Relaxed structures: amorphous Ta60Ba20La10Si10 oxide

A learned potential made each cell by melting and quenching, and DFT then relaxed it at 0 K.

A cell of the glass, with its volume free (Ba7La3O65Si3Ta19), relaxed in r2SCAN+rVV10:
97
Lattice="11.1294 0 0 0 11.1294 0 0 0 11.1294" pbc="T T T"
O 8.937 2.334 0.181
Si 5.973 5.443 0.169
O 1.439 8.14 0.498
Ba 8.591 11.035 0.543
O 3.838 2.579 0.617
O 6.33 3.864 0.638
Ba 1.781 0.871 0.683
O 6.172 0.974 0.933
O 8.827 4.925 0.956
O 10.187 8.084 1.264
Ba 2.56 4.988 1.352
Si 6.34 7.96 1.372
O 7.765 8.761 1.437
O 6.459 6.27 1.532
O 4.915 8.805 1.493
Ta 0.761 8.255 2.304
O 1.11 10.037 2.506
O 3.742 0.048 2.625
Ta 9.31 4.767 2.741
O 0.042 5.047 2.723
O 9.731 2.956 2.894
O 2.081 7.11 2.944
O 0.977 1.8 2.976
Ta 8.737 8.488 3.148
Ta 4.912 9.874 3.125
O 9.125 10.419 3.088
O 4.636 5.541 3.159
O 6.447 7.966 3.237
Ba 5.641 2.154 3.428
O 8.467 6.475 3.509
O 10.519 7.984 3.748
Ta 6.302 5.994 3.774
Ta 0.403 3.304 3.854
O 7.396 4.292 3.922
O 6.375 10.737 3.937
O 2.183 4.083 4.008
La 1.748 11.099 4.446
O 3.989 9.062 4.495
O 8.043 1.742 4.656
O 3.457 1.471 4.822
O 9.988 4.38 4.906
La 3.184 6.735 4.862
Ta 8.641 11.118 4.881
O 8.346 8.968 4.959
O 10.392 0.347 5.403
O 4.749 3.799 5.358
O 5.649 6.53 5.404
O 1.463 8.706 5.519
O 0.945 2.463 5.565
Ta 3.087 3.108 5.635
Ta 8.359 3.58 5.717
La 9.719 6.983 6.147
Ba 5.974 9.013 6.369
O 2.594 4.927 6.487
O 8.011 5.182 6.576
O 9.574 2.611 6.815
O 6.899 2.69 6.814
O 7.955 10.957 6.757
O 1.599 0.087 7.06
O 5.334 0.226 7.241
Ta 0.002 1.582 7.159
O 2.569 7.258 7.345
Ta 1.469 9.087 7.327
O 10.603 9.166 7.258
O 3.254 2.289 7.411
O 0.232 5.905 7.394
Si 1.822 5.824 7.603
O 8.305 8.202 7.601
O 3.384 9.651 7.622
Ba 5.392 4.813 7.761
Ta 3.502 0.451 8.051
Ta 6.727 1.297 8.073
O 10.343 0.368 8.269
O 5.856 7.253 8.267
O 0.71 2.766 8.394
Ta 9.082 9.977 8.354
O 2.163 5.113 9.026
O 8.071 0.575 9.113
O 1.061 8.282 9.095
O 5.057 1.341 9.276
O 9.698 4.189 9.33
Ta 7.388 7.528 9.317
O 6.848 2.907 9.47
O 7.535 9.429 9.528
O 2.88 0.05 9.708
Ta 0.485 4.276 9.683
O 9.249 7.083 9.768
Ba 3.676 8.156 10.015
O 10.087 9.59 9.977
O 7.066 5.539 10.055
Ta 8.339 3.808 10.535
Ta 10.882 7.811 10.492
O 0.281 5.944 10.648
O 4.471 5.608 10.834
O 6.195 7.786 10.85
Ta 5.453 2.227 10.987
O 0.947 3.315 11.127

A cell of the glass, with its volume free (Ba6La4O68Si3Ta20), relaxed in r2SCAN+rVV10:
101
Lattice="11.3664 0 0 0 11.3664 0 0 0 11.3664" pbc="T T T"
O 2.38 0.284 0.017
O 7.752 5.507 0.138
Ta 4.915 7.472 0.052
O 4.951 5.583 0.235
Ba 1.278 7.21 0.223
O 10.576 2.977 0.316
O 10.363 8.334 0.257
O 1.459 4.48 0.406
O 6.527 8.211 0.744
Ta 4.023 0.162 0.93
O 8.595 1.154 1.107
Ta 6.764 1.805 1.054
Si 9.527 9.439 1.091
Ta 10.509 1.193 1.159
O 6.014 3.663 1.323
O 6.309 11.192 1.275
O 3.78 7.793 1.543
O 10.441 10.643 1.682
La 8.883 6.41 1.804
La 3.313 3.727 2.026
O 0.78 1.586 2.119
O 3.979 1.504 2.282
O 1.47 8.721 2.384
O 8.807 8.731 2.352
O 3.759 10.252 2.5
O 11.103 6.541 2.645
O 6.773 5.999 2.689
Si 3.015 8.799 2.667
O 7.083 2.192 3.022
O 9.992 1.591 3.232
Ba 6.317 9.224 3.161
O 8.746 4.197 3.253
Ta 6.608 4.28 3.301
O 2.321 5.417 3.273
O 4.884 3.897 3.789
Ta 0.713 5.793 4.004
Ta 0.559 1.699 4.093
O 3.415 8.236 4.146
Ba 10.831 9.059 4.073
O 2.113 2.637 4.231
Ta 8.391 1.23 4.295
O 11.142 4.185 4.531
O 6.937 0.088 4.561
O 5.688 7.134 4.737
O 0.881 11.341 4.71
Ba 4.311 1.128 4.816
O 9.206 6.325 4.894
Ta 9.196 4.44 5.113
O 7.2 4.85 5.189
O 7.972 8.638 5.199
O 9.465 11.271 5.258
O 0.84 6.899 5.506
O 8.409 2.558 5.581
Ta 7.353 6.956 5.614
O 4.972 9.836 5.741
Ta 4.3 8.095 5.837
O 11.222 1.892 5.997
Ta 10.959 0.036 6.617
O 3.68 2.811 6.675
O 11.354 9.5 6.688
La 6.978 10.446 6.817
O 4.204 6.316 6.881
O 2.739 8.527 6.858
O 9.888 4.44 7.036
O 6.145 7.94 7.039
Ba 1.371 3.831 7.068
O 5.747 1.186 7.349
O 8.024 6.322 7.349
Ta 1.024 7.904 7.504
O 9.585 0.019 7.871
O 10.638 7.098 7.923
O 0.876 0.295 8.12
Ta 4.528 2.338 8.223
O 1.883 6.275 8.193
O 8.078 9.082 8.289
Ba 8.119 2.122 8.514
Ta 9.576 5.564 8.608
Ta 3.766 5.974 8.647
Ta 7.143 7.474 8.719
O 3.458 4.19 8.917
O 3.21 1.285 9.092
O 5.848 3.371 9.118
O 0.983 8.763 9.151
O 8.16 4.546 9.279
O 5.811 6.041 9.308
La 10.072 9.349 9.359
O 6.815 11.188 9.535
O 8.741 7.071 9.691
Ta 1.442 0.917 9.796
O 0.973 2.75 9.756
O 5.93 8.542 9.801
O 10.951 4.935 9.861
O 3.53 7.33 10.042
Ta 6.502 4.489 10.704
O 11.142 0.491 10.764
Si 0.32 3.833 10.855
Ta 6.543 10.087 10.939
O 7.461 2.755 10.954
O 5.086 1.468 11.323
O 4.582 9.903 11.304
O 8.488 9.98 11.298

A cell of the glass, with its volume free (Ba6La3O66Si4Ta19), relaxed in r2SCAN+rVV10:
98
Lattice="11.1796 0 0 0 11.1796 0 0 0 11.1796" pbc="T T T"
O 9.373 0.776 0.177
Si 2.681 1.741 0.314
O 3.564 9.41 0.368
Ta 10.241 5.873 0.477
O 9.933 7.747 0.543
O 0.851 5.834 0.58
O 9.675 3.992 0.703
O 6.479 1.25 0.862
O 4.537 7.173 0.935
Ta 0.011 0.518 1.015
O 3.106 3.065 1.197
O 1.241 10.373 1.31
O 7.757 9.933 1.418
O 3.254 0.746 1.483
Ta 5.517 3.098 1.484
Ta 8.135 0.484 1.749
O 7.283 3.638 1.664
O 5.066 4.887 2.028
Ta 3.229 10.042 2.078
O 0.895 1.705 2.32
O 9.392 2.097 2.423
O 9.518 5.756 2.402
Si 4.865 6.478 2.353
O 10.058 10.867 2.393
Ta 8.934 3.913 2.608
O 4.923 9.721 2.653
O 2.188 8.658 2.931
O 4.83 2.205 3.035
Ba 9.046 8.273 2.994
Ta 2.638 2.067 3.159
O 6.132 7.095 3.236
O 3.672 6.436 3.466
O 7.734 0.528 3.604
O 3.187 0.235 3.892
O 2.907 3.639 4.091
O 7.529 4.03 4.144
O 10.019 3.615 4.437
La 5.723 10.931 4.435
La 10.172 0.985 4.461
Ta 2.536 7.647 4.503
O 1.16 6.525 4.649
O 1.373 1.633 4.69
Si 5.99 7.547 4.837
La 5.111 3.973 5.086
O 4.531 8.269 5.101
O 7.161 8.656 5.121
O 9.584 9.792 5.131
O 2.319 9.416 5.493
O 5.723 1.777 5.635
Ta 2.284 0.193 5.731
O 6.07 6.201 5.721
Ta 8.622 3.963 5.768
O 8.783 5.852 5.929
Ba 1.176 4.247 6.043
O 0.437 11.117 6.196
O 8.667 1.944 6.272
O 4.332 10.689 6.346
O 3.053 1.905 6.467
Ta 8.477 9.54 6.523
O 7.162 10.942 6.707
O 2.611 7.386 6.767
O 6.962 3.64 6.853
Ta 6.854 1.699 7.117
Ta 3.856 9.037 7.094
O 0.016 6.529 7.222
O 4.529 4.883 7.284
O 9.806 4.183 7.423
O 5.547 8.135 7.383
O 8.808 8.017 7.624
Ta 9.357 6.093 7.827
Ta 5.705 6.213 7.783
Si 1.308 7.308 7.825
O 9.62 10.552 7.805
O 2.388 10.861 7.773
O 0.783 8.833 8.159
Ta 0.341 10.739 8.217
O 5.039 1.612 8.265
Ta 2.841 1.753 8.334
O 7.455 5.8 8.343
O 0.833 1.455 8.36
O 2.434 3.469 8.652
O 3.775 8.98 8.969
O 7.375 1.47 9.109
O 1.799 6.606 9.145
O 4.874 6.685 9.46
Ba 9.911 2.731 9.599
O 9.858 5.793 9.692
Ta 5.745 1.148 10.075
O 0.064 10.677 10.114
O 3.542 1.233 10.195
Ba 8.643 9.493 10.168
O 5.669 10.48 10.153
Ba 3.152 5.058 10.53
Ta 4.981 8.391 10.505
O 6.724 8.093 10.671
O 5.274 3.029 10.778
Ba 1.244 8.372 10.89
O 1.144 1.773 11.026

A cell of the glass, with its volume free (Ba7La3O65Si3Ta19), relaxed in r2SCAN+rVV10:
97
Lattice="11.5227 0 0 0 11.5227 0 0 0 11.5227" pbc="T T T"
O 5.79 6.844 0.008
O 6.419 3.131 0.217
O 0.499 5.907 0.196
Ta 4.026 7.193 0.306
O 2.869 11.278 0.399
O 10.929 0.177 0.731
Si 9.346 0.269 0.744
O 8.67 1.763 0.663
O 1.141 8.725 0.765
Ta 10.246 5.514 0.918
O 9.58 7.226 1.023
O 1.613 3.6 1.158
O 3.374 5.606 1.203
La 1.343 1.326 1.313
O 8.468 4.656 1.321
Ta 2.558 9.647 1.406
Ta 7.551 3.071 1.653
O 6.764 9.384 1.991
O 3.648 8.149 2.099
O 8.856 11.194 2.223
O 6.578 1.099 2.328
O 10.91 4.933 2.584
Ba 10.817 9.359 2.562
O 1.645 10.648 2.663
O 3.425 1.465 2.826
O 5.99 3.473 2.953
Ta 7.148 10.827 3
O 11.446 2.106 3.11
O 8.783 2.984 3.396
Ba 2.039 5.719 3.367
Ta 5.092 1.721 3.54
Ta 10.518 3.486 3.89
O 5.189 11.072 3.903
Ba 5.611 7.928 3.999
O 7.049 5.835 4.206
O 4.365 5.794 4.542
Ta 5.776 4.63 4.615
O 0.892 7.968 4.646
O 9.79 8.086 4.627
O 7.846 10.083 4.598
O 4.309 3.007 4.808
O 0.997 3.912 4.827
O 11.393 10.64 4.906
Ba 1.686 1.443 5.02
O 6.371 1.564 5.102
O 2.965 10.045 5.054
O 10.526 5.379 5.163
Si 4.387 10.76 5.358
O 10.471 2.788 5.727
Ta 1.156 9.698 5.738
Ta 11.11 7.052 5.858
O 4.084 0.668 6.046
Ta 8.678 8.759 6.006
O 5.292 9.695 6.124
Ba 8.607 1.207 6.421
O 6.136 4.009 6.422
O 7.046 8.015 6.43
Ta 5.217 2.262 6.632
Ta 0.205 4.144 6.598
O 0.853 5.933 6.876
O 9.656 7.454 7.051
O 0.436 8.575 7.058
O 9.133 10.194 7.141
O 1.408 11.165 7.104
O 1.411 2.927 7.347
O 3.921 3.116 7.802
O 10.232 4.47 7.842
O 6.277 1.426 7.852
Ta 5.886 8.926 7.889
O 5.212 7.392 8.482
O 4.65 10.136 8.622
Si 1.104 11.256 8.714
O 8.759 0.656 8.955
O 7.355 9.439 9.013
O 11.122 10.711 8.978
Ta 2.502 2.667 9.062
Ta 9.267 10.367 9.14
O 7.726 3.464 9.161
O 1.193 1.24 9.34
Ta 9.064 4.683 9.307
Ba 5.516 4.999 9.353
O 2.09 10.257 9.495
O 3.727 1.143 9.603
O 8.127 6.231 9.648
O 1.244 4.02 9.734
Ba 0.699 7.971 9.716
O 9.714 8.732 10.043
La 6.905 1.333 10.205
Ta 3.947 10.893 10.245
O 2.991 6.439 10.402
O 3.511 3.601 10.497
O 10.062 4.382 10.853
O 5.609 11.121 11.02
O 8.624 10.838 11.142
La 7.805 8.181 11.191
O 3.757 9.018 11.218
Ta 2.115 4.755 11.326

A cell of the glass, with its volume free (Ba6La4O68Si3Ta20), relaxed in r2SCAN+rVV10:
101
Lattice="11.4761 0 0 0 11.4761 0 0 0 11.4761" pbc="T T T"
O 1.83 1.317 0.029
O 4.15 8.67 0.125
O 7.356 9.149 0.189
O 5.49 3.874 0.369
O 0.955 6.911 0.452
Si 6.813 7.633 0.569
O 10.464 5.4 0.985
O 9.036 11.243 0.966
O 8.382 3.716 1.095
O 7.95 6.596 1.231
Ta 7.082 11.048 1.187
O 4.048 1.473 1.265
O 2.764 10.232 1.379
Ba 10.32 2.028 1.56
O 10.228 8.53 1.571
Ta 5.315 2.718 1.722
O 6.78 1.337 1.839
O 5.878 7.791 1.878
Ta 4.131 8.936 1.937
Ta 11.407 7.056 2.018
O 5.381 10.416 1.993
O 0.101 11.048 2.114
Ta 8.83 5.099 2.21
Ta 9.955 10.249 2.423
O 3.499 7.055 2.482
La 2.247 0.513 2.717
O 1.157 5.414 2.707
O 3.967 3.977 2.804
O 7.834 10.118 2.821
O 9.982 6.376 3.216
O 0.922 8.221 3.18
Ta 2.807 5.578 3.415
O 0.782 2.306 3.521
O 9.317 3.555 3.543
La 7.757 7.848 3.542
O 6.153 3.069 3.575
O 7.455 5.283 3.635
O 9.793 0.36 3.717
O 3.123 9.743 3.789
O 4.013 1.498 4.098
O 9.862 9.092 4.122
O 5.69 8.668 4.447
Ta 7.78 3.545 4.639
Ta 4.496 3.156 4.739
Ta 1.925 8.66 4.723
O 2.174 6.753 4.849
Ba 5.939 11.271 4.813
O 7.993 1.627 5.105
O 3.326 4.598 5.083
Si 9.296 0.633 5.207
Ta 0.485 2.352 5.348
O 0.565 9.558 5.632
O 8.496 7.582 5.841
Si 5.232 8.065 5.844
O 6.025 3.516 5.93
O 1.729 1.094 5.972
O 5.799 6.543 6.003
Ta 9.993 8.81 6.015
O 10.357 1.559 6.06
O 0.753 3.942 6.095
O 8.517 4.574 6.075
O 3.613 8.348 6.149
O 9.15 10.73 6.063
O 3.869 10.988 6.525
O 3.92 2.455 6.595
Ta 7.466 5.96 6.855
O 11.181 7.522 6.857
O 5.833 8.894 7.128
Ba 2.26 5.672 7.231
O 6.191 1.049 7.252
Ta 3.011 0.906 7.493
Ta 5.362 3.157 7.922
Ta 3.982 9.467 7.945
O 6.564 4.733 7.975
O 9.567 9.086 7.971
O 8.131 6.75 8.335
Ba 10.515 0.106 8.508
O 1.488 1.755 8.531
O 4.091 4.249 8.634
O 2.722 10.777 8.699
O 3.497 7.933 8.781
Ta 11.071 7.997 8.809
O 4.275 1.458 8.911
Ta 6.406 0.603 9.048
O 5.316 10.296 9.095
O 8.017 11.182 9.069
O 0.845 6.523 9.198
La 7.418 8.816 9.223
O 0.401 9.503 9.321
O 6.59 2.507 9.35
O 10.221 4.491 9.733
O 10.076 7.239 10.244
Ta 1.079 2.417 10.26
Ba 7.689 4.718 10.322
O 10.842 1.882 10.432
Ta 11.278 5.626 10.634
O 6.323 7.017 10.647
O 1.311 4.26 10.751
Ba 3.599 6.217 10.827
O 6.142 0.167 11.05
La 3.695 11.173 10.995

A cell of the glass, with its volume free (Ba7La3O65Si3Ta19), relaxed in r2SCAN+rVV10:
97
Lattice="11.424 0 0 0 11.424 0 0 0 11.424" pbc="T T T"
O 1.002 3.306 0.244
O 7.977 3.917 0.218
O 1.02 6.018 0.162
O 4.251 9.527 0.224
O 0.997 0.903 0.946
O 5.725 7.274 0.986
Ta 8.138 0.499 1.217
O 3.103 4.018 1.271
O 11.277 8.274 1.285
O 3.72 1.324 1.522
Ba 10.11 3.951 1.512
Ba 5.714 4.511 1.452
O 2.893 7.67 1.533
La 7.907 8.25 1.459
O 6.543 1.373 1.618
Ta 2.122 2.402 1.624
O 9.605 1.326 1.929
Ta 3.757 9.489 2.115
O 9.493 6.355 2.189
O 2.407 10.558 2.464
O 8.045 10.543 2.603
O 5.311 10.471 2.74
Ta 10.84 7.37 2.923
Ta 5.054 1.167 3.017
O 0.88 5.849 3.031
O 1.323 2.59 3.25
O 4.987 2.948 3.361
Ta 2.458 6.874 3.364
O 9.59 8.661 3.499
Ba 0.078 0.006 3.612
O 4.023 5.797 3.646
O 1.205 8.426 3.562
O 3.995 8.321 3.731
O 6.621 8.383 3.668
O 6.626 5.588 3.851
O 9.164 4.077 4.149
O 6.617 0.744 4.225
Ta 6.899 10.313 4.203
Ta 5.451 7.011 4.35
O 3.961 0.646 4.536
O 10.964 7.104 5.012
Ba 0.12 4.207 5.289
Ta 7.957 4.936 5.254
O 2.273 6.953 5.348
O 8.196 6.852 5.445
Ta 9.44 8.306 5.616
Ta 1.055 8.591 5.638
O 8.086 9.748 5.63
O 10.911 9.672 5.568
O 5.536 10.134 5.601
O 2.129 10.19 5.555
Ba 4.329 3.001 5.758
O 11.255 1.395 6.012
O 6.625 4.076 6.204
O 5.284 7.101 6.176
Ta 3.83 10.829 6.194
O 9.253 4.64 6.792
O 3.935 0.848 7.31
O 1.559 2.882 7.433
O 9.813 7.933 7.359
O 1.225 8.242 7.426
O 3.52 4.695 7.514
O 4.025 9.469 7.539
La 6.441 8.961 7.679
Ta 11.334 1.532 7.81
La 3.111 7.171 7.854
Si 9.419 4.238 8.348
O 7.542 6.922 8.318
O 9.8 0.521 8.418
O 10.61 3.144 8.428
Si 2.396 3.889 8.38
Ba 5.893 5.026 8.672
O 6.773 11.218 8.789
O 8.107 3.503 8.989
O 8.591 9.318 9.029
O 1.597 5.126 9.125
O 1.072 0.661 9.173
O 9.83 5.51 9.23
Ta 9.148 7.33 9.205
O 5.172 7.699 9.433
Ta 8.444 11.076 9.585
O 3.012 3.208 9.748
O 11.038 7.939 9.84
Ba 4.498 0.769 9.948
O 2.576 7.75 10.169
O 5.953 2.876 10.272
Si 7.547 2.936 10.46
O 8.199 1.438 10.736
Ta 0.506 11.387 10.848
O 3.953 5.674 10.931
O 8.506 7.383 10.936
Ta 2.231 4.682 11.006
O 10.151 11.051 10.971
Ta 4.379 7.621 11.109
Ta 0.879 7.902 11.11
O 1.409 9.83 11.098
O 7.762 10.423 11.398
